Relaxed point defects in In3Al5O12 (Ia-3d)

Each is one defect in a periodic cell, named by the atoms that it adds and removes. Nearby atoms may have rearranged, and its site needn't be the most stable one. Unless it was free, the lattice is the bulk crystal's, which may come from another functional.

Al in place of one O atom (Al21In12O47, charge +3), loosely relaxed in r2SCAN:
80
Lattice="5.9167 5.9167 -5.9167 5.9167 5.9167 5.9167 5.9167 -5.9167 -5.9167" pbc="T T T"
O 11.452 0.652 -10.125
Al 10.317 0.005 -8.96
Al 8.9 2.915 -8.834
O 13.053 2.253 -8.463
O 9.242 1.16 -8.181
Al 11.912 2.916 -7.315
O 8.203 3.269 -7.097
O 7.657 -0.373 -6.549
O 6.566 -4.177 -6.299
O 12.428 4.153 -6.156
Al 8.824 4.445 -5.964
Al 8.848 -1.486 -5.912
Al 5.931 -0.077 -5.899
In 8.686 1.458 -5.859
O 11.577 1.722 -5.94
In 14.79 4.463 -5.928
O 6.509 1.738 -5.542
O 10.059 -0.291 -5.352
O 7.642 5.558 -5.334
O 13.594 6.271 -5.296
Al 12.963 1.322 -4.8
O 8.218 -2.602 -4.724
O 9.388 3.311 -4.737
In 5.916 -2.986 -4.415
Al 5.89 2.955 -4.441
In 11.451 3.445 -4.327
O 6.263 -0.7 -4.124
O 11.436 5.499 -4.118
O 8.525 1.148 -3.569
O 15.095 4.716 -3.627
O 9.193 7.137 -3.637
O 4.72 2.323 -3.297
O 7.09 3.546 -3.308
O 13.01 8.231 -3.305
In 7.385 5.89 -3.153
Al 8.864 -2.951 -2.988
Al 7.388 -0.049 -2.953
In 4.459 -0.051 -2.929
In 10.325 -0.03 -2.92
Al 8.804 2.938 -2.915
Al 2.986 2.964 -2.936
Al 10.294 6.017 -2.894
In 13.311 5.965 -2.94
O 12.983 3.55 -2.724
O 10.608 2.359 -2.643
O 4.755 -2.441 -2.502
O 8.502 -1.225 -2.291
O 2.648 1.172 -2.295
O 9.154 4.793 -2.322
O 5.621 5.32 -1.926
O 6.263 0.598 -1.779
O 11.453 6.552 -1.713
In 5.931 2.853 -1.519
Al 11.851 2.915 -1.5
In 11.831 8.875 -1.495
O 9.576 8.546 -1.255
O 8.25 2.62 -1.163
O 3.573 3.346 -1.202
O 10.05 0.363 -0.662
O 4.147 -0.369 -0.596
O 11.216 4.091 -0.365
O 7.718 6.287 -0.293
Al 5.763 5.667 -0.237
Al 9.18 7.35 -0.111
Al 11.793 0.008 -0.023
Al 5.918 0.062 -0.021
In 2.962 1.495 -0.012
Al 8.875 1.477 0.014
In 8.925 4.384 0.045
O 5.282 1.792 0.297
O 6.499 4.126 0.299
O 11.173 10.059 0.349
O 10.137 6.161 0.658
O 8.385 8.385 1.14
O 9.499 2.592 1.225
Al 5.905 2.945 1.467
O 8.57 4.686 2.409
O 4.708 3.624 2.552
Al 7.444 5.835 3.102
O 6.201 5.249 4.141

Al in place of one O atom (Al21In12O47, charge +5), loosely relaxed in r2SCAN:
80
Lattice="5.9167 5.9167 -5.9167 5.9167 5.9167 5.9167 5.9167 -5.9167 -5.9167" pbc="T T T"
O 11.427 0.614 -10.181
Al 10.32 0.046 -8.948
Al 14.696 2.933 -8.883
Al 8.904 -2.823 -8.82
O 12.969 2.23 -8.541
O 9.218 1.237 -8.266
Al 11.789 2.938 -7.452
O 8.445 3.525 -7.082
O 7.736 -0.276 -6.538
O 12.469 4.154 -6.322
O 6.592 -4.2 -6.231
O 11.153 1.8 -6.227
Al 11.676 -0.052 -6.095
In 14.759 4.51 -5.995
Al 8.878 -1.425 -5.876
In 8.842 1.504 -5.897
O 6.511 1.823 -5.665
Al 9.135 4.423 -5.668
O 7.719 5.494 -5.553
O 13.567 6.286 -5.294
O 10.122 -0.328 -5.199
O 8.216 -2.569 -4.727
In 5.893 -2.925 -4.542
O 14.114 2.385 -4.479
Al 5.786 2.963 -4.523
In 11.825 3.206 -4.526
O 9.565 3.258 -4.492
O 11.289 5.296 -4.275
O 6.278 -0.587 -4.248
O 15.137 4.752 -3.668
O 9.142 7.082 -3.654
O 8.564 1.222 -3.534
O 6.95 3.641 -3.403
O 4.657 2.283 -3.334
O 11.75 1.542 -3.159
In 7.303 5.956 -3.209
O 13.017 8.356 -3.247
In 4.527 0.015 -3.084
Al 7.397 0.004 -3.005
Al 8.556 3.005 -2.98
Al 10.276 5.912 -2.966
In 13.309 5.992 -2.978
In 10.323 -0.145 -2.933
O 4.743 -2.301 -2.726
O 13.023 3.767 -2.663
O 8.484 -1.21 -2.343
O 9.023 4.818 -2.297
O 2.465 1.183 -2.184
O 5.63 5.41 -1.878
O 11.481 6.518 -1.855
O 6.254 0.64 -1.823
Al 2.064 -0.614 -1.654
Al 12.048 2.79 -1.59
In 5.847 2.919 -1.505
In 11.689 8.817 -1.519
O 8.23 2.627 -1.251
O 3.608 3.395 -1.186
O 9.33 8.492 -1.159
O 4.078 -0.323 -0.744
O 10.036 0.463 -0.748
O 11.233 4.019 -0.55
Al 5.903 0.05 -0.07
Al 11.714 0.001 -0.068
In 8.831 4.415 -0.068
Al 11.848 5.862 -0.116
Al 8.827 1.52 -0.024
In 3.022 1.589 0.073
Al 8.856 7.388 0.065
O 6.45 4.117 0.245
O 5.266 1.764 0.337
O 7.433 6.325 0.326
O 11.046 10.069 0.272
O 10.043 6.163 0.476
O 9.377 2.72 1.153
Al 5.903 2.97 1.473
Al 7.481 6.703 2.197
O 8.417 5.003 2.503
O 4.654 3.514 2.611
Al 8.893 2.965 2.938
O 6.229 5.198 4.123

Al in place of one O atom (Al21In12O47, charge +2, atomic moments summing to 0.7 μB), loosely relaxed in r2SCAN:
80
Lattice="5.9167 5.9167 -5.9167 5.9167 5.9167 5.9167 5.9167 -5.9167 -5.9167" pbc="T T T"
O 11.462 0.636 -10.119
Al 10.326 -0.02 -8.967
Al 8.895 2.909 -8.853
O 13.045 2.273 -8.505
O 9.245 1.143 -8.219
Al 11.874 2.912 -7.363
O 8.243 3.249 -7.096
O 7.692 -0.335 -6.504
O 6.564 -4.179 -6.277
O 12.438 4.161 -6.252
O 11.434 1.611 -6.203
Al 8.834 4.439 -5.96
Al 8.857 -1.496 -5.915
Al 5.95 -0.054 -5.879
In 8.773 1.462 -5.852
In 14.772 4.446 -5.943
O 6.528 1.747 -5.542
O 10.081 -0.35 -5.33
O 7.652 5.555 -5.332
O 13.592 6.258 -5.3
Al 12.785 1.49 -4.865
O 14.297 2.477 -4.752
O 8.232 -2.615 -4.733
O 9.386 3.338 -4.7
In 5.921 -2.98 -4.416
Al 5.896 2.949 -4.44
In 11.468 3.454 -4.246
O 6.278 -0.675 -4.112
O 11.429 5.505 -4.117
O 8.555 1.157 -3.568
O 15.111 4.701 -3.649
O 9.191 7.127 -3.633
O 4.72 2.315 -3.301
O 7.1 3.539 -3.313
O 13.02 8.223 -3.305
In 7.383 5.889 -3.151
Al 8.872 -2.956 -2.988
In 4.454 -0.047 -2.937
Al 7.413 -0.038 -2.95
In 10.37 -0.009 -2.94
Al 8.806 2.943 -2.891
Al 2.972 2.966 -2.93
In 13.325 5.945 -2.917
Al 10.295 6.022 -2.876
O 4.739 -2.416 -2.559
O 13.046 3.656 -2.551
O 10.557 2.408 -2.499
O 8.541 -1.218 -2.319
O 2.617 1.173 -2.318
O 9.138 4.819 -2.274
O 5.617 5.237 -1.944
O 6.272 0.609 -1.786
O 11.475 6.542 -1.708
In 5.927 2.849 -1.519
In 11.841 8.866 -1.487
Al 11.859 2.946 -1.449
O 8.213 2.615 -1.152
O 3.599 3.329 -1.197
O 9.547 8.515 -1.24
O 10.052 0.339 -0.651
O 4.144 -0.366 -0.614
O 11.231 4.115 -0.31
Al 5.772 5.653 -0.261
O 7.665 6.326 -0.262
Al 9.132 7.348 -0.061
Al 5.924 0.043 -0.034
Al 11.801 -0.002 -0.026
In 2.958 1.487 -0.023
Al 8.873 1.465 0.002
In 8.903 4.389 0.062
O 5.285 1.777 0.301
O 6.512 4.113 0.301
O 11.189 10.048 0.339
O 10.133 6.165 0.657
O 9.494 2.582 1.207
Al 5.914 2.93 1.467
O 8.549 4.687 2.384
O 4.729 3.578 2.579
Al 7.405 5.861 3.016
O 6.24 5.245 4.146

Al in place of one O atom (Al21In12O47, charge +4, atomic moments summing to 0.5 μB), loosely relaxed in r2SCAN:
80
Lattice="5.9167 5.9167 -5.9167 5.9167 5.9167 5.9167 5.9167 -5.9167 -5.9167" pbc="T T T"
O 11.462 0.648 -10.105
Al 10.353 0.017 -8.909
Al 14.769 2.972 -8.86
O 13.039 2.248 -8.483
O 9.259 1.235 -8.208
Al 11.854 2.93 -7.404
O 8.39 3.646 -7.15
O 7.73 -0.326 -6.574
O 6.558 -4.135 -6.232
O 11.271 1.748 -6.206
O 12.436 4.156 -6.246
Al 11.729 -0.087 -6.074
Al 8.884 -1.455 -5.895
In 8.818 1.477 -5.894
In 14.782 4.461 -5.922
O 6.519 1.791 -5.714
Al 9.207 4.55 -5.699
O 7.746 5.574 -5.42
O 10.103 -0.327 -5.286
O 13.505 6.271 -5.156
O 8.235 -2.539 -4.684
O 14.145 2.381 -4.663
O 9.396 3.134 -4.728
O 10.803 5.193 -4.601
In 5.936 -2.939 -4.468
Al 5.876 2.912 -4.477
In 11.677 3.064 -4.463
O 6.315 -0.599 -4.219
O 8.543 1.11 -3.567
O 15.141 4.718 -3.606
O 9.158 7.133 -3.586
O 4.662 2.254 -3.32
O 7.059 3.502 -3.327
In 7.346 5.862 -3.171
O 13.045 8.367 -3.227
In 4.593 0.029 -3.122
Al 10.265 5.888 -3.055
Al 7.424 -0.059 -2.956
Al 8.809 2.853 -2.952
Al 3.006 -2.934 -2.943
In 10.378 -0.029 -2.925
Al 14.737 2.993 -2.937
In 13.388 5.978 -2.906
O 12.924 3.739 -2.756
O 4.778 -2.311 -2.659
O 10.675 2.269 -2.656
O 9.1 4.748 -2.351
O 8.526 -1.222 -2.269
O 11.522 6.403 -1.968
O 5.64 5.322 -1.86
Al 2.082 -0.493 -1.769
O 6.287 0.587 -1.774
In 5.914 2.902 -1.503
Al 11.888 2.917 -1.536
In 11.776 8.939 -1.501
O 8.233 2.569 -1.194
O 3.522 3.296 -1.195
O 9.52 8.552 -1.198
O 3.842 -0.129 -1.012
O 9.986 0.364 -0.575
O 11.233 4.108 -0.406
Al 5.929 0.051 -0.054
In 8.95 4.368 -0.131
Al 11.874 5.869 -0.113
Al 8.979 7.394 -0.087
Al 11.736 0.03 0.003
O 7.637 6.226 -0.018
Al 8.8 1.484 0.063
In 2.972 1.61 0.133
O 6.469 4.123 0.29
O 5.28 1.755 0.354
O 11.167 10.075 0.369
O 10.127 6.218 0.487
O 9.413 2.691 1.203
Al 5.92 2.97 1.489
Al 7.61 6.565 1.867
O 8.489 5.006 2.398
O 4.704 3.585 2.598
O 8.096 7.182 3.482
O 6.225 5.293 4.175

In in place of one O atom (Al20In13O47, charge +1), loosely relaxed in r2SCAN:
80
Lattice="5.9167 5.9167 -5.9167 5.9167 5.9167 5.9167 5.9167 -5.9167 -5.9167" pbc="T T T"
O 11.479 0.66 -10.099
Al 10.335 0.001 -8.966
Al 8.919 2.902 -8.908
O 13.059 2.29 -8.535
O 9.188 1.151 -8.321
Al 11.856 2.908 -7.412
O 8.292 3.308 -7.147
O 7.752 -0.292 -6.491
O 11.129 1.581 -6.508
O 12.454 4.21 -6.378
O 6.556 -4.189 -6.293
Al 8.825 4.457 -5.951
Al 8.898 -1.476 -5.904
Al 5.974 -0.022 -5.896
In 8.906 1.481 -5.915
In 14.771 4.413 -5.911
Al 17.713 5.903 -5.896
O 6.547 1.775 -5.569
O 10.152 -0.383 -5.288
O 7.658 5.576 -5.313
O 13.609 6.257 -5.318
O 8.244 -2.6 -4.739
O 9.325 3.351 -4.702
In 5.941 -2.968 -4.454
In 11.432 3.556 -4.454
Al 5.915 2.943 -4.427
In 12.598 1.402 -4.295
O 6.295 -0.623 -4.139
O 11.449 5.571 -4.145
O 8.58 1.152 -3.589
O 15.125 4.72 -3.627
O 9.209 7.133 -3.628
O 4.757 2.301 -3.269
O 7.124 3.545 -3.314
O 13.021 8.279 -3.322
In 7.399 5.898 -3.102
Al 8.874 -2.952 -2.984
In 4.502 -0.022 -2.989
Al 7.431 -0.022 -2.965
In 10.353 -0.045 -2.881
Al 8.831 2.926 -2.901
Al 3.023 2.996 -2.911
In 13.326 5.922 -2.94
Al 10.319 6.028 -2.883
O 4.767 -2.385 -2.647
O 13.109 3.634 -2.497
O 10.525 2.353 -2.418
O 8.545 -1.213 -2.331
O 2.654 1.121 -2.271
O 9.187 4.801 -2.3
O 5.594 5.177 -1.97
O 6.292 0.635 -1.806
O 11.523 6.533 -1.733
In 5.95 2.897 -1.513
Al 11.858 2.957 -1.47
In 11.833 8.826 -1.472
O 8.191 2.613 -1.167
O 3.624 3.326 -1.177
O 9.537 8.497 -1.242
O 4.162 -0.365 -0.589
O 10.052 0.299 -0.626
O 7.623 6.328 -0.449
O 11.274 4.145 -0.323
Al 5.81 5.751 -0.323
Al 5.95 0.085 -0.072
Al 9.009 7.358 -0.055
In 2.978 1.5 0.001
Al 8.884 1.466 -0.029
In 8.894 4.411 0.016
O 5.312 1.811 0.293
O 6.536 4.171 0.301
O 11.176 10.049 0.394
O 10.109 6.192 0.595
O 9.511 2.593 1.149
O 8.508 8.442 1.219
Al 5.924 2.983 1.454
O 8.622 4.665 2.341
O 4.73 3.578 2.592
Al 7.542 5.658 3.237
O 6.237 5.161 4.232

In in place of one O atom (Al20In13O47, charge +3), loosely relaxed in r2SCAN:
80
Lattice="5.9167 5.9167 -5.9167 5.9167 5.9167 5.9167 5.9167 -5.9167 -5.9167" pbc="T T T"
O 11.521 0.58 -10.088
Al 8.876 -2.928 -8.863
Al 10.315 -0.001 -8.95
O 13.013 2.314 -8.548
O 9.22 1.214 -8.27
Al 11.835 2.958 -7.422
O 8.356 3.518 -7.104
O 7.695 -0.322 -6.586
O 11.221 1.76 -6.269
O 12.45 4.15 -6.265
O 6.508 -4.13 -6.235
Al 11.729 -0.047 -6.126
Al 8.866 -1.454 -5.936
In 8.844 1.463 -5.928
In 14.754 4.448 -5.928
Al 9.047 4.421 -5.7
O 7.713 5.574 -5.661
O 6.547 1.805 -5.649
O 10.081 -0.326 -5.308
O 13.557 6.29 -5.272
O 8.241 -2.565 -4.733
O 14.167 2.484 -4.692
O 9.54 3.187 -4.674
In 5.927 -2.927 -4.467
Al 5.91 2.981 -4.486
In 11.767 3.114 -4.448
O 6.266 -0.59 -4.208
O 11.395 5.302 -4.211
O 8.497 1.167 -3.594
O 15.087 4.731 -3.642
O 9.144 7.067 -3.636
O 7.122 3.623 -3.387
O 4.717 2.343 -3.336
O 13.016 8.335 -3.248
In 4.501 0.066 -3.097
Al 2.995 -2.96 -2.991
Al 8.828 -2.945 -2.979
Al 7.37 -0.013 -2.976
Al 10.321 5.928 -2.979
In 13.287 5.95 -2.982
In 10.266 -0.032 -2.924
Al 8.849 2.903 -2.948
In 7.356 5.931 -2.935
O 4.757 -2.338 -2.675
O 13.004 3.579 -2.651
O 10.649 2.273 -2.61
O 9.204 4.713 -2.379
O 8.486 -1.196 -2.325
O 2.577 1.121 -2.225
O 5.519 5.24 -1.857
O 6.23 0.623 -1.8
O 11.468 6.54 -1.816
Al 2.08 -0.608 -1.686
In 5.913 2.93 -1.517
Al 11.835 2.941 -1.492
In 11.703 8.837 -1.508
O 8.196 2.601 -1.225
O 3.574 3.325 -1.207
O 9.461 8.541 -1.22
O 4.121 -0.344 -0.653
O 10.002 0.356 -0.619
O 7.653 6.252 -0.635
O 11.21 4.157 -0.394
In 8.927 4.411 -0.144
Al 11.845 5.912 -0.057
Al 8.886 7.388 -0.073
Al 5.912 0.036 -0.038
Al 11.74 0.035 -0.019
Al 8.819 1.498 -0.005
In 3.008 1.589 0.064
O 5.299 1.803 0.333
O 6.539 4.201 0.34
O 11.176 10.073 0.298
O 10.038 6.228 0.565
O 9.433 2.681 1.148
Al 5.923 2.999 1.477
In 7.09 6.446 2.08
O 8.533 4.817 2.539
O 4.681 3.573 2.586
O 6.221 5.307 4.099

In in place of one O atom (Al20In13O47, charge +5), loosely relaxed in r2SCAN:
80
Lattice="5.9167 5.9167 -5.9167 5.9167 5.9167 5.9167 5.9167 -5.9167 -5.9167" pbc="T T T"
O 11.457 0.61 -10.188
Al 10.311 0.027 -8.995
Al 14.707 2.929 -8.869
Al 8.893 -2.847 -8.839
O 13.005 2.201 -8.508
O 9.218 1.206 -8.279
Al 11.818 2.911 -7.422
O 8.417 3.477 -7.041
O 7.729 -0.278 -6.526
O 12.458 4.159 -6.315
O 6.59 -4.149 -6.241
Al 11.66 -0.074 -6.164
O 11.192 1.766 -6.195
In 14.756 4.496 -5.975
Al 8.875 -1.427 -5.877
In 8.841 1.494 -5.89
O 6.519 1.812 -5.642
Al 9.087 4.393 -5.628
O 7.711 5.516 -5.596
O 13.558 6.289 -5.317
O 10.116 -0.313 -5.199
O 8.229 -2.569 -4.713
O 14.054 2.433 -4.551
In 5.9 -2.929 -4.509
Al 5.817 3.003 -4.547
O 9.568 3.236 -4.489
In 11.824 3.251 -4.502
O 6.263 -0.613 -4.236
O 11.352 5.329 -4.233
O 15.134 4.736 -3.727
O 9.154 7.076 -3.654
O 8.51 1.212 -3.526
O 4.663 2.346 -3.377
O 6.985 3.665 -3.424
In 7.314 5.955 -3.167
O 13.015 8.334 -3.25
In 4.513 0.063 -3.117
Al 3.003 -2.97 -2.989
Al 7.351 -0.005 -2.991
O 11.426 1.762 -2.999
Al 8.575 2.992 -2.975
Al 10.291 5.92 -2.958
In 13.304 5.987 -2.979
In 10.224 -0.126 -2.906
O 4.778 -2.376 -2.701
O 13.05 3.758 -2.627
O 8.439 -1.218 -2.328
O 9.068 4.789 -2.32
O 2.611 1.15 -2.157
O 5.585 5.338 -1.916
O 6.204 0.654 -1.828
O 11.472 6.528 -1.826
Al 2.176 -0.637 -1.628
Al 11.977 2.861 -1.566
In 5.836 2.939 -1.509
In 11.713 8.79 -1.523
O 8.204 2.633 -1.244
O 3.61 3.409 -1.196
O 9.381 8.517 -1.155
O 4.086 -0.39 -0.681
O 10.037 0.438 -0.74
O 11.196 4.076 -0.517
Al 5.891 0.046 -0.07
Al 11.753 0.047 -0.097
In 8.907 4.415 -0.097
Al 11.851 5.887 -0.086
Al 8.82 1.511 -0.033
O 7.506 6.275 -0.005
In 3.021 1.597 0.066
Al 8.868 7.406 0.05
O 11.149 10.098 0.186
O 5.26 1.777 0.329
O 6.426 4.161 0.321
O 10.054 6.206 0.531
O 9.406 2.691 1.136
Al 5.888 2.967 1.488
In 7.2 6.494 2.185
O 4.657 3.541 2.637
O 8.561 4.833 2.56
O 6.318 5.329 3.982

In in place of one O atom (Al20In13O47, charge -1), loosely relaxed in r2SCAN:
80
Lattice="5.9167 5.9167 -5.9167 5.9167 5.9167 5.9167 5.9167 -5.9167 -5.9167" pbc="T T T"
O 11.519 0.691 -10.06
Al 10.35 -0.032 -8.988
Al 8.941 2.882 -8.892
O 13.081 2.387 -8.549
O 9.215 1.129 -8.387
Al 11.867 2.936 -7.41
O 8.412 3.161 -7.094
O 11.178 1.562 -6.581
O 7.733 -0.264 -6.493
O 6.569 -4.194 -6.287
O 12.4 4.205 -6.326
Al 8.882 -1.476 -5.961
Al 8.782 4.444 -5.964
Al 5.951 0.005 -5.896
In 8.976 1.457 -5.868
In 14.791 4.417 -5.901
Al 5.937 5.88 -5.851
O 6.464 1.795 -5.595
O 10.156 -0.404 -5.457
O 13.604 6.259 -5.333
O 7.699 5.592 -5.202
O 14.421 2.597 -4.751
O 8.258 -2.562 -4.744
O 9.342 3.381 -4.695
In 5.965 -2.95 -4.434
Al 5.884 2.939 -4.416
In 11.435 3.513 -4.353
In 12.467 1.28 -4.327
O 11.464 5.546 -4.152
O 6.272 -0.561 -4.134
O 8.493 1.226 -3.621
O 15.102 4.709 -3.597
O 9.231 7.172 -3.638
O 4.735 2.27 -3.266
O 7.093 3.541 -3.31
O 13.045 8.274 -3.322
Al 8.903 -2.913 -2.978
In 4.461 -0.025 -2.987
Al 7.431 0.008 -2.962
In 7.421 5.937 -3.03
Al 2.976 2.961 -2.949
Al 8.801 2.972 -2.917
In 13.342 5.931 -2.931
Al 10.315 6.034 -2.911
In 10.401 0.058 -2.812
O 4.787 -2.377 -2.659
O 13.089 3.651 -2.492
O 9.202 4.8 -2.353
O 8.533 -1.181 -2.3
O 2.602 1.132 -2.307
O 10.471 2.596 -2.35
O 5.548 5.093 -1.985
O 6.264 0.614 -1.797
O 11.515 6.515 -1.749
In 5.928 2.872 -1.517
In 11.816 8.821 -1.477
Al 11.863 2.98 -1.434
O 8.161 2.588 -1.175
O 3.581 3.272 -1.196
O 9.534 8.491 -1.235
O 7.675 6.255 -0.782
O 4.116 -0.35 -0.602
O 10.104 0.315 -0.535
Al 5.85 5.732 -0.378
O 11.327 4.159 -0.261
Al 5.933 0.062 -0.067
Al 8.907 7.349 -0.072
In 2.96 1.495 0.006
Al 8.888 1.467 -0.026
In 8.892 4.404 -0.022
O 5.317 1.806 0.295
O 6.567 4.154 0.286
O 11.145 10.088 0.475
O 10.04 6.183 0.568
O 9.507 2.614 1.133
Al 5.942 2.979 1.455
O 8.635 4.629 2.399
O 4.752 3.507 2.607
Al 7.495 5.657 3.181
O 6.549 4.994 4.445

In in place of one O atom (Al20In13O47, charge +4, atomic moments summing to 0.8 μB), loosely relaxed in r2SCAN:
80
Lattice="5.9167 5.9167 -5.9167 5.9167 5.9167 5.9167 5.9167 -5.9167 -5.9167" pbc="T T T"
O 11.523 0.55 -10.097
Al 10.304 -0.036 -8.978
Al 8.86 -2.947 -8.851
O 13.013 2.287 -8.535
O 9.228 1.186 -8.274
Al 11.846 2.94 -7.4
O 8.348 3.522 -7.106
O 7.7 -0.316 -6.569
O 12.471 4.152 -6.258
O 6.512 -4.111 -6.22
Al 11.702 -0.063 -6.163
O 11.259 1.745 -6.211
In 14.754 4.488 -5.961
Al 8.872 -1.446 -5.921
In 8.828 1.466 -5.912
Al 9.041 4.416 -5.701
O 7.705 5.571 -5.701
O 6.546 1.797 -5.636
O 10.091 -0.317 -5.268
O 13.558 6.299 -5.283
O 8.247 -2.564 -4.723
O 9.54 3.189 -4.67
O 14.043 2.335 -4.626
In 5.917 -2.929 -4.455
Al 5.905 3.004 -4.509
In 11.762 3.166 -4.441
O 6.256 -0.605 -4.206
O 11.408 5.328 -4.209
O 15.091 4.685 -3.711
O 8.491 1.172 -3.581
O 9.144 7.065 -3.635
O 4.699 2.35 -3.373
O 7.114 3.63 -3.396
O 13.022 8.323 -3.242
In 4.503 0.072 -3.093
Al 3.004 -2.971 -2.982
Al 8.815 -2.952 -2.968
Al 7.356 -0.01 -2.981
Al 8.836 2.908 -2.957
Al 10.32 5.929 -2.978
In 13.294 5.954 -2.979
In 10.237 -0.039 -2.908
In 7.353 5.926 -2.947
O 10.708 2.232 -2.667
O 4.764 -2.367 -2.649
O 13.008 3.62 -2.644
O 9.212 4.704 -2.383
O 8.466 -1.196 -2.324
O 2.573 1.128 -2.224
O 5.507 5.203 -1.869
O 6.221 0.638 -1.806
O 11.458 6.546 -1.807
Al 2.085 -0.598 -1.679
In 5.899 2.921 -1.536
Al 11.847 2.938 -1.499
In 11.71 8.796 -1.511
O 8.187 2.623 -1.218
O 3.571 3.336 -1.205
O 9.427 8.567 -1.172
O 4.125 -0.343 -0.636
O 10.011 0.382 -0.642
O 7.637 6.236 -0.615
O 11.203 4.158 -0.412
In 8.963 4.412 -0.155
Al 11.843 5.908 -0.053
Al 8.866 7.377 -0.066
Al 5.912 0.052 -0.04
Al 11.751 0.062 -0.039
Al 8.818 1.511 -0.001
In 3.011 1.588 0.068
O 11.219 10.087 0.221
O 5.32 1.843 0.322
O 6.548 4.293 0.463
O 10.033 6.234 0.568
O 9.441 2.686 1.152
Al 5.924 3.016 1.503
In 7.172 6.365 2.039
O 8.563 4.823 2.547
O 4.674 3.557 2.628
O 6.238 5.417 3.974
